Relaxed surfaces of CaSnO3 (C2/m)

Miller indices refer to the conventional cell with roughly a = 5.6 Å, b = 9.7 Å, c = 5.4 Å, beta = 114.0°. A slab's termination, or an adsorbate's site, needn't be the most stable one. Unless it was free, the lattice is the bulk crystal's, which may come from another functional.

A (001) slab (12 Ca, 36 O and 12 Sn atoms), relaxed in r2SCAN:
60
Lattice="5.6648 0 0 0 9.5187 0 0 0 31.8088" pbc="T T F"
Ca 0.901 0 7.942
O 5.406 4.759 9.064
O 2.972 2.888 9.183
O 2.972 6.631 9.183
O 2.609 0 9.269
O 0.155 1.576 9.258
O 0.155 7.943 9.258
Ca 1.89 4.759 9.763
Sn 4.715 3.169 10.202
Sn 4.715 6.35 10.202
Sn 1.953 1.646 10.447
Sn 1.953 7.873 10.447
Ca 4.816 0 10.657
O 0.843 3.17 11.286
O 4.023 4.759 11.343
O 0.843 6.348 11.286
O 3.698 1.716 11.509
O 3.698 7.803 11.509
O 1.274 0 11.572
Ca 0.215 4.759 12.923
Ca 2.87 0 13.265
O 1.739 4.759 14.687
O 4.631 0 14.818
O 5.013 3.038 14.762
O 5.013 6.481 14.762
O 2.164 1.619 14.866
O 2.164 7.899 14.866
Ca 3.881 4.759 15.659
Sn 3.95 1.624 15.94
Sn 1.075 3.136 15.869
Sn 1.075 6.383 15.869
Sn 3.95 7.895 15.94
Ca 1.144 0 16.149
O 2.861 3.14 16.943
O 2.861 6.379 16.943
O 0.011 1.722 17.047
O 0.393 4.759 16.991
O 0.011 7.797 17.047
O 3.285 0 17.121
Ca 2.154 4.759 18.544
Ca 4.81 0 18.885
O 3.751 4.759 20.236
O 1.326 3.044 20.3
O 1.326 6.475 20.3
O 1.002 0 20.466
O 4.182 1.589 20.523
O 4.182 7.93 20.523
Ca 0.209 4.759 21.152
Sn 3.072 3.114 21.362
Sn 3.072 6.405 21.362
Sn 0.309 1.59 21.607
Sn 0.309 7.928 21.607
Ca 3.134 0 22.046
O 2.416 4.759 22.54
O 2.053 1.871 22.626
O 4.87 3.183 22.551
O 4.87 6.335 22.551
O 2.053 7.647 22.626
O 5.284 0 22.745
Ca 4.124 4.759 23.867
